Relaxed point defects in La3ScO6 (R-3)

Each is one defect in a periodic cell, named by the atoms that it adds and removes. Nearby atoms may have rearranged, and its site needn't be the most stable one. Unless it was free, the lattice is the bulk crystal's, which may come from another functional.

One interstitial Fe atom (FeLa18O36Sc6, atomic moments summing to 2 μB), loosely relaxed in r2SCAN:
61
Lattice="5.0038 -8.6668 0 -5.0038 -8.6668 0 0 0 -11.4247" pbc="T T T"
O -1.179 -13.059 -10.602
O 1.811 -11.862 -10.641
O -0.757 -9.8 -10.578
O 0.659 -1.576 -10.296
O 3.294 -8.372 -10.185
O -3.985 -7.331 -10.101
La 0.876 -8.066 -9.939
La -2.496 -5.45 -9.938
La 1.565 -3.813 -9.947
Sc -0.035 -11.566 -9.51
La 3.395 -10.599 -9.337
La -0.963 -15.027 -9.07
La -2.601 -9.066 -9.037
O -1.103 -7.151 -8.903
O 1.656 -6.02 -8.903
O -0.631 -4.22 -8.913
O 1.193 -10.066 -8.493
O 0.698 -13.331 -8.434
O -1.821 -11.308 -8.396
Sc -0.048 -5.81 -7.599
Fe -0.009 -2.928 -7.386
O 3.958 -10.084 -6.931
O -0.705 -15.564 -6.772
O -3.077 -8.902 -6.715
O 1.012 -4.443 -6.381
O 0.653 -7.397 -6.332
La 1.569 -9.626 -6.206
O -1.691 -5.597 -6.243
La 0.924 -13.877 -6.139
La -2.471 -11.194 -6.083
Sc -4.964 -8.661 -5.669
La 2.464 -6.152 -5.3
La -1.504 -7.766 -5.246
O -1.05 -12.923 -5.084
O 1.676 -11.785 -5.093
O -0.576 -9.987 -5.127
La -1.002 -3.553 -5.077
O 3.108 -8.434 -4.668
O -3.838 -7.17 -4.618
O 0.664 -1.745 -4.539
Sc -0.006 -11.549 -3.807
O -1.158 -7.274 -2.953
O 1.859 -6.059 -3.001
O -0.697 -4.049 -2.85
O 0.639 -13.127 -2.514
O -1.698 -11.319 -2.513
O 1.031 -10.223 -2.487
La 2.519 -8.324 -2.352
La -3.454 -6.696 -2.347
La 0.925 -2.299 -2.252
Sc 0.005 -5.808 -1.842
La -1.539 -13.534 -1.491
La 2.433 -11.93 -1.458
O -0.638 -15.753 -1.368
La -0.944 -9.258 -1.446
O 3.907 -10.006 -1.272
O -3.327 -8.867 -1.335
O 0.707 -7.565 -0.812
O -1.881 -5.54 -0.779
O 1.202 -4.329 -0.79
Sc 0.006 -17.277 -0.034

One interstitial Fe atom (FeLa18O36Sc6, charge -2), loosely relaxed in r2SCAN:
61
Lattice="5.0038 -8.6668 0 -5.0038 -8.6668 0 0 0 -11.4247" pbc="T T T"
O -1.172 -13.045 -10.561
O 1.834 -11.849 -10.647
O -0.737 -9.792 -10.589
O 0.689 -1.551 -10.326
O 3.321 -8.347 -10.176
O -3.978 -7.315 -10.096
La 0.912 -8.077 -9.932
La -2.478 -5.428 -9.937
La 1.552 -3.777 -9.817
Sc 0.008 -11.549 -9.507
La 3.475 -10.602 -9.219
La -0.95 -15.014 -9.048
La -2.586 -9.051 -9.038
O -1.086 -7.16 -8.947
O 1.666 -6.039 -8.924
O -0.667 -4.235 -8.906
O 1.192 -10.058 -8.478
O 0.724 -13.315 -8.427
O -1.75 -11.262 -8.387
Sc -0.042 -5.814 -7.579
Fe -0.078 -3.069 -7.249
O 3.918 -9.961 -6.962
O -0.684 -15.506 -6.769
O -3.055 -8.834 -6.742
O 1.179 -4.53 -6.446
O 0.666 -7.424 -6.316
O -1.685 -5.669 -6.261
La 1.587 -9.639 -6.178
La 0.974 -13.856 -6.112
La -2.515 -11.196 -6.113
Sc -4.934 -8.718 -5.715
La 2.505 -6.156 -5.293
La -1.501 -7.775 -5.223
La -0.883 -3.49 -5.228
O -0.574 -9.969 -5.067
O -1.025 -12.929 -5.033
O 1.678 -11.773 -5.044
O 3.107 -8.432 -4.646
O -3.813 -7.108 -4.608
O 0.752 -1.575 -4.416
Sc -0.009 -11.548 -3.797
O 1.873 -6.036 -2.967
O -1.147 -7.262 -2.931
O -0.679 -4.03 -2.858
O 0.631 -13.111 -2.452
O -1.693 -11.314 -2.456
O 1.04 -10.205 -2.46
La 2.525 -8.308 -2.354
La -3.458 -6.678 -2.354
La 0.918 -2.292 -2.234
Sc 0.014 -5.767 -1.839
La 2.46 -11.914 -1.474
O -0.639 -15.728 -1.355
La -1.557 -13.506 -1.431
La -0.936 -9.238 -1.444
O 3.912 -9.97 -1.284
O -3.312 -8.832 -1.317
O 0.72 -7.557 -0.804
O -1.879 -5.525 -0.786
O 1.185 -4.328 -0.732
Sc 0.003 -17.265 -0.021

One interstitial Fe atom (FeLa18O36Sc6, charge -1, atomic moments summing to 1.2 μB), loosely relaxed in r2SCAN:
61
Lattice="5.0038 -8.6668 0 -5.0038 -8.6668 0 0 0 -11.4247" pbc="T T T"
O -1.185 -13.056 -10.573
O 1.84 -11.857 -10.646
O -0.744 -9.807 -10.598
O 0.682 -1.561 -10.35
O 3.31 -8.359 -10.205
O -3.984 -7.325 -10.115
La 0.897 -8.089 -9.949
La -2.485 -5.445 -9.939
La 1.539 -3.798 -9.847
Sc -0.007 -11.561 -9.518
La 3.462 -10.585 -9.277
La -0.96 -15.029 -9.067
La -2.599 -9.062 -9.055
O -1.09 -7.174 -8.934
O 1.658 -6.055 -8.916
O -0.671 -4.262 -8.866
O 1.2 -10.067 -8.487
O 0.707 -13.331 -8.44
O -1.777 -11.28 -8.401
Sc -0.041 -5.852 -7.587
Fe -0.173 -2.996 -7.278
O 3.929 -9.979 -6.933
O -0.696 -15.53 -6.768
O -3.093 -8.896 -6.741
O 1.118 -4.522 -6.414
O 0.655 -7.428 -6.31
O -1.698 -5.684 -6.267
La 1.578 -9.644 -6.194
La 0.947 -13.869 -6.142
La -2.51 -11.217 -6.131
Sc -4.968 -8.659 -5.674
La 2.481 -6.158 -5.285
La -1.519 -7.801 -5.236
La -0.941 -3.575 -5.185
O -1.044 -12.926 -5.076
O 1.682 -11.795 -5.066
O -0.593 -10.009 -5.127
O 3.109 -8.428 -4.648
O -3.837 -7.147 -4.616
O 0.697 -1.699 -4.528
Sc -0.019 -11.558 -3.813
O -1.161 -7.27 -2.952
O 1.857 -6.038 -2.976
O -0.702 -4.046 -2.882
O 0.618 -13.116 -2.481
O -1.709 -11.32 -2.499
O 1.019 -10.21 -2.49
La 2.509 -8.312 -2.35
La -3.46 -6.678 -2.358
La 0.91 -2.3 -2.268
Sc 0 -5.784 -1.844
La 2.438 -11.915 -1.478
La -0.956 -9.251 -1.457
O -0.645 -15.731 -1.373
La -1.569 -13.51 -1.446
O -3.332 -8.848 -1.362
O 3.906 -9.987 -1.303
O 0.699 -7.563 -0.815
O -1.889 -5.524 -0.791
O 1.165 -4.318 -0.759
Sc 0.004 -17.272 -0.052

One interstitial Fe atom (FeLa18O36Sc6, charge +1, atomic moments summing to 3 μB), loosely relaxed in r2SCAN:
61
Lattice="5.0038 -8.6668 0 -5.0038 -8.6668 0 0 0 -11.4247" pbc="T T T"
Sc 5.002 -8.668 -11.332
O -1.215 -12.991 -10.658
O 1.822 -11.907 -10.678
O -0.62 -9.817 -10.674
La 0.996 -8.066 -9.98
La -2.482 -5.511 -9.973
La 1.474 -3.786 -9.976
O 3.386 -8.426 -9.915
O -3.993 -7.41 -9.877
O 0.602 -1.527 -9.918
Sc 0.004 -11.569 -9.58
La -1.002 -14.843 -9.111
La 3.327 -10.774 -9.131
La -2.322 -9.082 -9.133
O -0.687 -4.262 -8.951
O -0.981 -7.138 -8.949
O 1.656 -5.958 -8.941
O 0.729 -13.286 -8.474
O -1.858 -11.334 -8.469
O 1.114 -10.069 -8.472
Fe 0.016 -0.05 -8.214
Sc -0.005 -5.782 -7.625
O 3.901 -10.042 -6.894
O -3.227 -8.915 -6.875
O -0.68 -15.619 -6.836
O 0.646 -7.352 -6.323
O -1.688 -5.546 -6.325
O 1.035 -4.429 -6.325
La 0.931 -13.864 -6.179
La -2.482 -11.205 -6.177
La 1.54 -9.584 -6.184
Sc 0.002 -17.322 -5.578
La -1.529 -7.731 -5.286
La 2.467 -6.12 -5.286
La -0.929 -3.471 -5.281
O -1.049 -12.892 -5.158
O 1.698 -11.777 -5.157
O -0.644 -9.972 -5.164
O 3.116 -8.396 -4.61
O -3.817 -7.165 -4.609
O 0.702 -1.765 -4.614
Sc 0.001 -11.551 -3.853
O -1.174 -7.27 -3.003
O 1.888 -6.054 -2.994
O -0.698 -4.012 -3.005
O 0.632 -13.146 -2.554
O -1.695 -11.301 -2.559
O 1.064 -10.214 -2.552
La 2.56 -8.32 -2.313
La -3.475 -6.727 -2.317
La 0.922 -2.284 -2.318
Sc 0.005 -5.78 -1.925
La -1.544 -13.491 -1.511
La 2.455 -11.924 -1.514
La -0.903 -9.249 -1.512
O -0.631 -15.746 -1.182
O 3.954 -10.012 -1.183
O -3.306 -8.903 -1.17
O 0.738 -7.534 -0.845
O -1.891 -5.541 -0.845
O 1.152 -4.255 -0.849

One interstitial Fe atom (FeLa18O36Sc6, charge +3, atomic moments summing to 4.8 μB), loosely relaxed in r2SCAN:
61
Lattice="5.0038 -8.6668 0 -5.0038 -8.6668 0 0 0 -11.4247" pbc="T T T"
Sc 0.002 -0.003 -11.286
O -1.245 -12.918 -10.71
O 1.808 -11.952 -10.701
O -0.558 -9.795 -10.702
La 1.036 -8.041 -9.981
La -2.482 -5.552 -9.972
La 1.436 -3.752 -9.984
O 3.461 -8.419 -9.685
O -4.014 -7.455 -9.682
O 0.564 -1.476 -9.718
Sc 0.002 -11.554 -9.611
La -1.009 -14.727 -9.225
La 3.262 -10.843 -9.209
La -2.246 -9.096 -9.212
O -0.937 -7.154 -8.958
O 1.663 -5.907 -8.951
O -0.721 -4.283 -8.955
O 0.72 -13.268 -8.495
O -1.849 -11.33 -8.491
O 1.122 -10.075 -8.495
Fe -0.007 -17.309 -8.119
Sc 0.001 -5.781 -7.625
O -0.583 -15.791 -7.017
O 3.963 -9.934 -7.019
O -3.386 -8.935 -7.016
O 0.649 -7.35 -6.306
O -1.685 -5.559 -6.313
O 1.032 -4.437 -6.305
La 0.95 -13.868 -6.221
La -2.485 -11.227 -6.215
La 1.536 -9.581 -6.22
Sc 0.003 -0.007 -5.428
La -1.514 -7.728 -5.261
La 2.448 -6.114 -5.262
La -0.928 -3.502 -5.253
O -1.045 -12.915 -5.225
O 1.702 -11.785 -5.219
O -0.653 -9.975 -5.228
O 3.142 -8.392 -4.612
O -3.834 -7.193 -4.611
O 0.692 -1.754 -4.61
Sc 0 -11.555 -3.892
O -1.188 -7.269 -3.003
O 1.881 -6.067 -3.005
O -0.696 -4.007 -2.999
O 0.626 -13.156 -2.593
O -1.704 -11.295 -2.599
O 1.073 -10.212 -2.596
La 2.567 -8.325 -2.295
La -3.485 -6.727 -2.295
La 0.917 -2.283 -2.296
Sc 0 -5.78 -1.914
La -1.549 -13.473 -1.536
La 2.438 -11.936 -1.531
La -0.889 -9.258 -1.527
O 3.941 -10.008 -1.053
O -0.634 -15.738 -1.048
O -3.307 -8.911 -1.05
O 0.767 -7.539 -0.856
O 1.141 -4.239 -0.856
O -1.908 -5.56 -0.85

One interstitial Ni atom (La18NiO36Sc6, charge +2, atomic moments summing to 1.9 μB), loosely relaxed in r2SCAN:
61
Lattice="5.0038 -8.6668 0 -5.0038 -8.6668 0 0 0 -11.4247" pbc="T T T"
Sc -5 -8.666 -11.287
O -1.227 -12.95 -10.667
O 1.825 -11.929 -10.669
O -0.585 -9.797 -10.668
La 1.023 -8.047 -9.964
La -2.477 -5.532 -9.958
La 1.461 -3.763 -9.961
O 3.44 -8.422 -9.742
O -4.007 -7.436 -9.73
O 0.574 -1.48 -9.734
Sc 0.003 -11.559 -9.58
La -1 -14.778 -9.127
La 3.289 -10.809 -9.132
La -2.282 -9.081 -9.134
O -0.948 -7.143 -8.936
O 1.66 -5.921 -8.931
O -0.704 -4.272 -8.936
O 0.74 -13.268 -8.466
O -1.848 -11.338 -8.465
O 1.116 -10.063 -8.465
Ni -4.999 -8.669 -8.23
Sc 0.002 -5.779 -7.605
O -0.617 -15.734 -6.936
O 3.932 -9.986 -6.948
O -3.323 -8.936 -6.948
O 0.649 -7.351 -6.296
O -1.68 -5.553 -6.301
O 1.039 -4.434 -6.298
La 0.948 -13.879 -6.187
La -2.483 -11.215 -6.182
La 1.545 -9.584 -6.183
Sc -5.002 -8.666 -5.544
La -1.526 -7.735 -5.255
La 2.466 -6.121 -5.26
La -0.924 -3.478 -5.252
O -1.037 -12.913 -5.179
O 1.703 -11.785 -5.172
O -0.65 -9.976 -5.178
O 3.134 -8.391 -4.603
O -3.825 -7.184 -4.603
O 0.699 -1.756 -4.605
Sc 0.004 -11.557 -3.858
O -1.182 -7.271 -2.988
O 1.89 -6.063 -2.988
O -0.693 -4.006 -2.986
O 0.632 -13.156 -2.556
O -1.698 -11.302 -2.561
O 1.074 -10.214 -2.557
La 2.57 -8.323 -2.296
La -3.482 -6.733 -2.299
La 0.922 -2.278 -2.302
Sc 0.005 -5.779 -1.908
La -1.545 -13.487 -1.501
La 2.452 -11.931 -1.504
La -0.893 -9.255 -1.5
O -0.627 -15.752 -1.086
O 3.956 -10.01 -1.08
O -3.308 -8.91 -1.077
O 0.758 -7.538 -0.837
O -1.899 -5.552 -0.836
O 1.149 -4.243 -0.836

One interstitial Ni atom (La18NiO36Sc6, charge +4), loosely relaxed in r2SCAN:
61
Lattice="5.0038 -8.6668 0 -5.0038 -8.6668 0 0 0 -11.4247" pbc="T T T"
Sc -5.004 -8.665 -11.29
O -1.265 -12.912 -10.704
O 1.804 -11.976 -10.7
O -0.537 -9.786 -10.701
La 1.055 -8.033 -9.976
La -2.485 -5.564 -9.976
La 1.423 -3.737 -9.979
Sc -0.001 -11.56 -9.626
O 3.537 -8.419 -9.553
O 0.521 -1.393 -9.552
O -4.055 -7.518 -9.548
La -1.024 -14.697 -9.175
La 3.228 -10.867 -9.179
La -2.205 -9.106 -9.177
O -0.914 -7.162 -8.98
O 1.654 -5.874 -8.976
O -0.744 -4.295 -8.977
O 0.733 -13.264 -8.499
O -1.848 -11.342 -8.499
O 1.11 -10.069 -8.499
Ni 0.002 -0.001 -8.28
Sc -0.001 -5.779 -7.622
O -0.5 -15.882 -7.11
O 3.996 -9.829 -7.111
O -3.493 -8.959 -7.111
O 0.648 -7.338 -6.314
O -1.675 -5.562 -6.317
O 1.025 -4.439 -6.31
La 0.972 -13.878 -6.219
La -2.501 -11.234 -6.219
La 1.526 -9.554 -6.218
Sc 0.001 -0.001 -5.531
O -1.045 -12.927 -5.255
O -0.664 -9.971 -5.253
O 1.709 -11.776 -5.247
La -1.495 -7.713 -5.226
La 2.425 -6.109 -5.224
La -0.93 -3.52 -5.223
O 3.144 -8.383 -4.638
O -3.824 -7.199 -4.637
O 0.681 -1.755 -4.637
Sc 0.001 -11.556 -3.909
O -1.188 -7.265 -2.986
O 1.878 -6.065 -2.987
O -0.69 -4.008 -2.983
O 0.62 -13.161 -2.611
O -1.702 -11.29 -2.615
O 1.083 -10.219 -2.611
La 2.553 -8.327 -2.311
La -3.487 -6.712 -2.309
La 0.937 -2.288 -2.308
Sc -0.001 -5.78 -1.893
La -1.556 -13.463 -1.528
La 2.431 -11.956 -1.518
La -0.87 -9.259 -1.52
O -0.626 -15.742 -1.005
O 3.939 -10.005 -1.001
O -3.308 -8.917 -0.997
O 0.782 -7.542 -0.837
O -1.915 -5.576 -0.836
O 1.137 -4.223 -0.838

One interstitial Ni atom (La18NiO36Sc6), loosely relaxed in r2SCAN:
61
Lattice="5.0038 -8.6668 0 -5.0038 -8.6668 0 0 0 -11.4247" pbc="T T T"
O 1.815 -11.887 -10.665
O -1.176 -13.119 -10.55
O -0.718 -9.833 -10.622
O 3.304 -8.405 -10.162
O 0.655 -1.619 -10.235
O -3.968 -7.335 -10.131
La 0.912 -8.083 -9.941
La -2.481 -5.461 -9.945
La 1.55 -3.846 -9.907
Sc -0.021 -11.594 -9.528
La 3.407 -10.678 -9.297
La -2.531 -9.055 -9.145
La -0.914 -15.083 -8.987
O -0.638 -4.26 -8.978
O -1.049 -7.138 -8.903
O 1.709 -6.049 -8.858
O 1.148 -10.077 -8.499
O 0.72 -13.336 -8.424
O -1.836 -11.306 -8.42
Sc -0.006 -5.781 -7.618
Ni 0.321 -1.118 -7.231
O 3.661 -10.436 -6.977
O -3.08 -8.883 -6.804
O -0.696 -15.494 -6.628
O 0.655 -7.369 -6.314
O -1.657 -5.528 -6.299
O 1.053 -4.442 -6.296
La 1.527 -9.631 -6.209
La 0.958 -13.795 -6.128
La -2.439 -11.202 -6.128
Sc 0.024 -17.117 -5.348
La -1.479 -7.716 -5.265
La -0.891 -3.463 -5.251
La 2.434 -6.092 -5.245
O -1.039 -12.879 -5.081
O 1.71 -11.764 -5.054
O -0.608 -9.968 -5.107
O 3.113 -8.415 -4.597
O -3.746 -7.062 -4.545
O 0.696 -1.671 -4.513
Sc 0.002 -11.545 -3.787
O -1.131 -7.266 -2.977
O -0.673 -4.032 -2.954
O 1.895 -6.045 -2.945
O 0.642 -13.125 -2.487
O -1.683 -11.326 -2.491
O 1.04 -10.215 -2.479
La 2.511 -8.315 -2.291
La 0.934 -2.324 -2.253
La -3.408 -6.679 -2.25
Sc 0.03 -5.777 -1.876
La 2.477 -11.919 -1.511
La -0.928 -9.25 -1.47
La -1.516 -13.523 -1.432
O -0.622 -15.768 -1.337
O 3.93 -10.01 -1.27
O -3.309 -8.889 -1.293
O 0.706 -7.547 -0.801
O -1.843 -5.511 -0.8
O 1.196 -4.316 -0.783
Sc -0.001 -17.316 -0.007

One interstitial Ni atom (La18NiO36Sc6, charge -2), loosely relaxed in r2SCAN:
61
Lattice="5.0038 -8.6668 0 -5.0038 -8.6668 0 0 0 -11.4247" pbc="T T T"
O 1.949 -11.91 -10.662
O -1.148 -13.097 -10.568
O -0.685 -9.87 -10.637
O 0.694 -1.674 -10.637
O 3.321 -8.443 -10.195
O -3.971 -7.409 -10.156
La -2.438 -5.535 -9.991
La 0.905 -8.126 -9.934
La 1.559 -3.766 -9.765
Sc 0.063 -11.611 -9.546
La 3.526 -10.676 -9.22
La -0.911 -15.077 -9.075
La -2.62 -9.17 -9.102
O -0.657 -4.384 -9.022
O -1.05 -7.229 -8.86
O 1.714 -6.077 -8.86
O 0.798 -13.417 -8.488
O 1.263 -10.091 -8.504
O -1.532 -11.376 -8.337
Sc -0.013 -5.831 -7.615
Ni 0.449 -1.737 -7.584
O -0.698 -15.551 -6.772
O 3.745 -10.094 -6.696
O -3.048 -8.822 -6.671
O 0.651 -7.397 -6.317
O -1.669 -5.525 -6.31
O 1.035 -4.529 -6.252
La 0.953 -13.843 -6.177
La -2.471 -11.211 -6.189
La 1.523 -9.625 -6.178
Sc -4.984 -8.634 -5.642
La -1.511 -7.728 -5.273
La 2.478 -6.123 -5.275
La -0.88 -3.446 -5.269
O -1.017 -12.921 -5.097
O 1.7 -11.802 -5.068
O -0.622 -9.971 -5.07
O 3.081 -8.363 -4.609
O -3.843 -7.091 -4.629
O 0.668 -1.707 -4.516
Sc -0.026 -11.56 -3.81
O -1.153 -7.269 -2.98
O 1.857 -6.023 -2.971
O -0.702 -4.028 -2.966
O 0.606 -13.109 -2.478
O -1.708 -11.327 -2.487
O 1.006 -10.214 -2.493
La 2.483 -8.302 -2.351
La -3.471 -6.676 -2.373
La 0.903 -2.329 -2.217
Sc 0.003 -5.771 -1.876
La 2.452 -11.914 -1.514
La -0.957 -9.238 -1.475
O -0.661 -15.726 -1.372
La -1.577 -13.502 -1.42
O 3.875 -9.972 -1.403
O -3.326 -8.831 -1.432
O -1.892 -5.53 -0.861
O 0.676 -7.546 -0.799
O 1.153 -4.344 -0.766
Sc -0.008 -17.317 -0.084

One interstitial Ni atom (La18NiO36Sc6, charge -4), relaxed in r2SCAN:
61
Lattice="5.0038 -8.6668 0 -5.0038 -8.6668 0 0 0 -11.4247" pbc="T T T"
O -1.147 -12.935 -10.753
O 1.92 -11.713 -10.628
O -0.689 -9.747 -10.582
O 3.258 -8.461 -10.561
O -3.878 -7.274 -10.444
O 0.655 -1.53 -10.217
La 1.543 -3.775 -9.996
La 0.952 -8.115 -9.851
La -2.459 -5.347 -9.92
Sc 0.033 -11.496 -9.565
La -0.943 -14.96 -9.346
O 1.512 -5.951 -9.119
La 3.565 -10.398 -8.953
La -2.751 -8.892 -8.905
O -1.122 -7.127 -8.908
O -0.627 -4.13 -8.898
O 0.794 -13.2 -8.561
O -1.923 -11.274 -8.509
O 1.152 -10.122 -8.397
Sc -0.021 -5.792 -7.659
Ni 4.277 -7.68 -7.457
O -1.262 -14.293 -7.088
O 3.836 -10.604 -6.615
O -2.903 -9.276 -6.601
O -1.73 -5.669 -6.372
La 0.836 -13.933 -6.254
O 0.56 -7.431 -6.35
O 1.016 -4.581 -6.308
La -2.314 -11.506 -6.19
La 1.651 -9.669 -6.127
Sc 0.102 -0.299 -5.728
La 2.466 -6.316 -5.357
La -1.532 -7.868 -5.296
La -0.933 -3.707 -5.215
O -0.553 -10.093 -5.078
O 1.69 -11.924 -5.036
O -1.05 -13.005 -4.706
O -3.846 -7.261 -4.655
O 0.859 -2.077 -4.659
O 3.156 -8.542 -4.521
Sc 0.079 -11.583 -3.757
O -1.132 -7.272 -3.001
O 1.842 -6.091 -2.964
O -0.694 -4.079 -2.909
O 0.738 -13.113 -2.368
O -1.612 -11.286 -2.4
O 1.08 -10.208 -2.414
La -3.414 -6.68 -2.368
La 0.993 -2.357 -2.405
La 2.54 -8.315 -2.255
Sc 0.025 -5.807 -1.863
La -1.518 -13.516 -1.599
O -0.584 -15.729 -1.454
O 4.06 -10.028 -1.481
O -3.286 -8.915 -1.473
La 2.541 -11.882 -1.413
La -0.916 -9.241 -1.39
O 1.206 -4.29 -0.853
O 0.681 -7.523 -0.772
O -1.83 -5.503 -0.794
Sc -4.944 -8.676 -0.125

One interstitial Ni atom (La18NiO36Sc6, charge -3, atomic moments summing to 0.4 μB), relaxed in r2SCAN:
61
Lattice="5.0038 -8.6668 0 -5.0038 -8.6668 0 0 0 -11.4247" pbc="T T T"
O -1.14 -12.94 -10.743
O 1.926 -11.716 -10.619
O -0.711 -9.75 -10.579
O 3.265 -8.456 -10.493
O -3.879 -7.279 -10.396
O 0.659 -1.539 -10.212
La 1.55 -3.778 -9.996
La 0.937 -8.117 -9.895
La -2.438 -5.351 -9.931
Sc 0.043 -11.497 -9.561
La -0.931 -14.935 -9.359
O 1.547 -5.974 -9.121
La 3.573 -10.436 -8.958
La -2.718 -8.919 -8.926
O -1.11 -7.129 -8.909
O -0.61 -4.136 -8.898
O 0.793 -13.225 -8.562
O -1.904 -11.274 -8.499
O 1.182 -10.1 -8.41
Sc 0 -5.804 -7.661
Ni 4.274 -7.677 -7.435
O -1.272 -14.349 -7.09
O 3.816 -10.567 -6.603
O -2.917 -9.243 -6.612
O 0.591 -7.433 -6.354
O -1.728 -5.674 -6.383
O 1.015 -4.573 -6.307
La 0.832 -13.931 -6.243
La -2.324 -11.483 -6.187
La 1.632 -9.673 -6.12
Sc 0.123 -0.316 -5.685
La -1.519 -7.856 -5.299
La 2.456 -6.276 -5.313
La -0.941 -3.705 -5.225
O 1.673 -11.928 -5.066
O -0.556 -10.089 -5.091
O -1.055 -13.002 -4.729
O -3.849 -7.265 -4.67
O 0.843 -2.061 -4.654
O 3.17 -8.519 -4.562
Sc 0.071 -11.584 -3.763
O -1.14 -7.272 -3.006
O 1.842 -6.084 -2.959
O -0.7 -4.075 -2.917
O 0.73 -13.114 -2.384
O -1.622 -11.286 -2.416
O 1.081 -10.207 -2.435
La -3.423 -6.683 -2.372
La 0.98 -2.358 -2.386
La 2.541 -8.318 -2.274
Sc 0.017 -5.805 -1.867
La -1.52 -13.513 -1.595
O 4.044 -10.018 -1.46
O -3.297 -8.909 -1.458
O -0.593 -15.73 -1.425
La 2.531 -11.888 -1.416
La -0.928 -9.245 -1.409
O 0.683 -7.536 -0.79
O -1.836 -5.51 -0.8
O 1.201 -4.291 -0.848
Sc -4.952 -8.67 -0.107

One interstitial Ni atom (La18NiO36Sc6, charge -1, atomic moments summing to 0.6 μB), loosely relaxed in r2SCAN:
61
Lattice="5.0038 -8.6668 0 -5.0038 -8.6668 0 0 0 -11.4247" pbc="T T T"
O -1.145 -13.029 -10.664
O -0.679 -9.769 -10.668
O 1.913 -11.805 -10.578
O -3.928 -7.266 -10.542
O 3.335 -8.442 -10.183
O 0.617 -1.592 -10.188
La 0.95 -8.069 -9.987
La 1.546 -3.833 -9.96
La -2.511 -5.429 -9.867
Sc -0.002 -11.527 -9.554
La -0.857 -15.031 -9.179
La -2.536 -8.988 -9.233
La 3.492 -10.607 -9.059
O -0.979 -7.093 -9
O 1.722 -6.005 -8.913
O -0.625 -4.182 -8.89
O -1.896 -11.267 -8.52
O 1.18 -10.014 -8.471
O 0.625 -13.147 -8.415
Sc 0.013 -5.796 -7.636
Ni -4.163 -7.693 -7.368
O -0.838 -15.584 -6.782
O -2.966 -9.036 -6.841
O 3.764 -10.221 -6.718
O 0.602 -7.369 -6.318
O -1.668 -5.549 -6.313
O 1.05 -4.451 -6.333
La 0.903 -13.874 -6.194
La -2.45 -11.231 -6.211
La 1.475 -9.624 -6.164
Sc 4.872 -8.772 -5.476
La -1.58 -7.741 -5.28
La 2.435 -6.14 -5.296
La -0.958 -3.526 -5.28
O -1.071 -12.913 -5.111
O 1.665 -11.808 -5.106
O -0.662 -9.998 -5.081
O 3.013 -8.444 -4.608
O 0.707 -1.838 -4.636
O -3.887 -7.268 -4.532
Sc -0.009 -11.6 -3.815
O -1.193 -7.28 -2.974
O 1.831 -6.05 -3.007
O -0.741 -4.064 -2.98
O 0.632 -13.163 -2.497
O -1.696 -11.373 -2.521
O 1.016 -10.267 -2.494
La 2.467 -8.336 -2.338
La 0.92 -2.379 -2.348
La -3.471 -6.733 -2.244
Sc -0.032 -5.797 -1.893
La -1.555 -13.557 -1.508
La -0.948 -9.282 -1.517
O -0.708 -15.809 -1.408
La 2.457 -11.941 -1.443
O 3.927 -10.047 -1.392
O -3.334 -8.997 -1.38
O 0.688 -7.552 -0.85
O -1.854 -5.506 -0.776
O 1.167 -4.32 -0.822
Sc 4.969 -8.711 -0.083

One interstitial Ni atom (La18NiO36Sc6, charge +1, atomic moments summing to 1 μB), loosely relaxed in r2SCAN:
61
Lattice="5.0038 -8.6668 0 -5.0038 -8.6668 0 0 0 -11.4247" pbc="T T T"
O -1.154 -13.003 -10.688
O -0.601 -9.835 -10.705
O 1.946 -11.812 -10.579
O -3.946 -7.332 -10.166
O 0.619 -1.609 -10.16
O 3.324 -8.451 -10.147
La 0.97 -8.088 -9.976
La 1.507 -3.835 -9.971
La -2.443 -5.424 -9.945
Sc 0.055 -11.562 -9.566
La -2.417 -9.072 -9.358
La -0.945 -14.937 -9.285
La 3.496 -10.617 -9.021
O -1.009 -7.123 -8.985
O 1.681 -6.007 -8.937
O -0.637 -4.191 -8.882
O 0.697 -13.302 -8.48
O -1.856 -11.305 -8.528
O 1.184 -10.062 -8.45
Sc -0.006 -5.807 -7.646
Ni -4.412 -8.004 -7.356
O -0.774 -15.577 -6.954
O -2.954 -8.954 -7.022
O 3.799 -10.189 -6.638
La -2.453 -11.242 -6.252
O 0.611 -7.354 -6.302
O -1.731 -5.576 -6.341
O 1.033 -4.452 -6.323
La 0.889 -13.832 -6.195
La 1.472 -9.622 -6.157
Sc 4.821 -8.839 -5.265
La -1.56 -7.742 -5.287
La 2.411 -6.112 -5.279
La -0.951 -3.558 -5.26
O -1.08 -12.904 -5.167
O 1.652 -11.827 -5.148
O -0.692 -9.998 -5.139
O -3.917 -7.264 -4.6
O 0.731 -1.823 -4.581
O 3.008 -8.398 -4.55
Sc -0.02 -11.57 -3.83
O -1.194 -7.256 -3.014
O 1.84 -6.038 -3.009
O -0.734 -4.023 -2.964
O 1.035 -10.226 -2.556
O 0.632 -13.141 -2.548
O -1.693 -11.335 -2.545
La -3.48 -6.71 -2.308
La 0.928 -2.351 -2.279
La 2.478 -8.302 -2.25
Sc -0.037 -5.774 -1.904
La -0.924 -9.259 -1.553
La -1.544 -13.508 -1.532
La 2.442 -11.894 -1.469
O -0.657 -15.75 -1.274
O 3.951 -9.997 -1.348
O -3.298 -8.922 -1.258
O 0.674 -7.527 -0.838
O -1.901 -5.506 -0.829
O 1.159 -4.309 -0.83
Sc 4.983 -8.695 -0.014
